Relaxed structures: AgInTe2

The Ag and In atoms of AgInTe2 were arranged in different patterns on the sites that they share. All patterns used one cell of 16 atoms with 8 of these sites, and the atoms and the lattice relaxed.

AgInTe2 (Pna21), relaxed in r2SCAN (VASP):
{"group": "Pna2_1", "cell": {"a": 7.891, "b": 9.182, "c": 7.529}, "sites": [["Ag", "4a", 0.0909, 0.1238, 0.9998], ["In", "4a", 0.0782, 0.6261, 0.0037], ["Te", "4a", 0.0779, 0.6291, 0.6283], ["Te", "4a", 0.0846, 0.121, 0.6288]]}

AgInTe2 (Pna21), relaxed in PBEsol (VASP):
{"group": "Pna2_1", "cell": {"a": 7.821, "b": 9.07, "c": 7.446}, "sites": [["Ag", "4a", 0.0904, 0.1236, 0.0003], ["In", "4a", 0.0787, 0.626, 0.0036], ["Te", "4a", 0.0804, 0.6317, 0.6254], ["Te", "4a", 0.083, 0.1185, 0.6314]]}

AgInTe2 (Pna21), relaxed in LDA (SIESTA):
{"group": "Pna2_1", "cell": {"a": 7.793, "b": 9.039, "c": 7.421}, "sites": [["Ag", "4a", 0.0929, 0.1237, 0.9997], ["In", "4a", 0.0801, 0.6258, 0.0042], ["Te", "4a", 0.0783, 0.6318, 0.6262], ["Te", "4a", 0.0816, 0.1184, 0.6306]]}

AgInTe2 (Pmc21), relaxed in r2SCAN (VASP):
{"group": "Pmc2_1", "cell": {"a": 4.532, "b": 7.963, "c": 7.545}, "sites": [["Ag", "2a", 0, 0.3256, 0.4929], ["In", "2b", 0.5, 0.1598, 0.0054], ["Te", "2a", 0, 0.3416, 0.125], ["Te", "2b", 0.5, 0.1709, 0.6309]]}

AgInTe2 (Pmc21), relaxed in PBEsol (VASP):
{"group": "Pmc2_1", "cell": {"a": 4.509, "b": 7.847, "c": 7.46}, "sites": [["Ag", "2a", 0, 0.3259, 0.494], ["In", "2b", 0.5, 0.1602, 0.0051], ["Te", "2a", 0, 0.3437, 0.1275], ["Te", "2b", 0.5, 0.1758, 0.6275]]}

AgInTe2 (Pmc21), relaxed in LDA (SIESTA):
{"group": "Pmc2_1", "cell": {"a": 4.493, "b": 7.814, "c": 7.437}, "sites": [["Ag", "2a", 0, 0.3221, 0.4923], ["In", "2b", 0.5, 0.1617, 0.0065], ["Te", "2a", 0, 0.3463, 0.1262], ["Te", "2b", 0.5, 0.1741, 0.6292]]}

AgInTe2 (P21), relaxed in PBEsol (VASP):
{"group": "P2_1", "cell": {"a": 7.828, "b": 7.47, "c": 9.071, "beta": 90.09}, "sites": [["Ag", "2a", 0.1557, 0.9877, 0.501], ["Ag", "2a", 0.3398, 0.498, 0.2529], ["In", "2a", 0.1769, 0.0146, 0.002], ["In", "2a", 0.33, 0.5017, 0.7395], ["Te", "2a", 0.1665, 0.6245, 0.4925], ["Te", "2a", 0.1713, 0.6289, 0.0059], ["Te", "2a", 0.3307, 0.13, 0.2616], ["Te", "2a", 0.331, 0.1228, 0.7413]]}

AgInTe2 (P21), relaxed in LDA (SIESTA):
{"group": "P2_1", "cell": {"a": 7.798, "b": 7.445, "c": 9.038, "beta": 90.1}, "sites": [["Ag", "2a", 0.1537, 0.9859, 0.5008], ["Ag", "2a", 0.3423, 0.498, 0.2472], ["In", "2a", 0.1763, 0.0152, 0.0021], ["In", "2a", 0.3313, 0.5024, 0.7367], ["Te", "2a", 0.1687, 0.6229, 0.4885], ["Te", "2a", 0.1717, 0.63, 0.0021], ["Te", "2a", 0.3289, 0.1237, 0.7408], ["Te", "2a", 0.3296, 0.1301, 0.2621]]}

AgInTe2 (Pca21), relaxed in PBEsol (VASP):
{"group": "Pca2_1", "cell": {"a": 7.834, "b": 9.065, "c": 7.491}, "sites": [["Ag", "4a", 0.0936, 0.6234, 0.9875], ["In", "4a", 0.0732, 0.1363, 0.014], ["Te", "4a", 0.0774, 0.1338, 0.6279], ["Te", "4a", 0.0843, 0.6128, 0.6247]]}

AgInTe2 (Pca21), relaxed in LDA (SIESTA):
{"group": "Pca2_1", "cell": {"a": 7.807, "b": 9.031, "c": 7.47}, "sites": [["Ag", "4a", 0.0949, 0.6263, 0.9865], ["In", "4a", 0.0734, 0.137, 0.0146], ["Te", "4a", 0.0776, 0.1327, 0.6292], ["Te", "4a", 0.083, 0.6111, 0.6239]]}
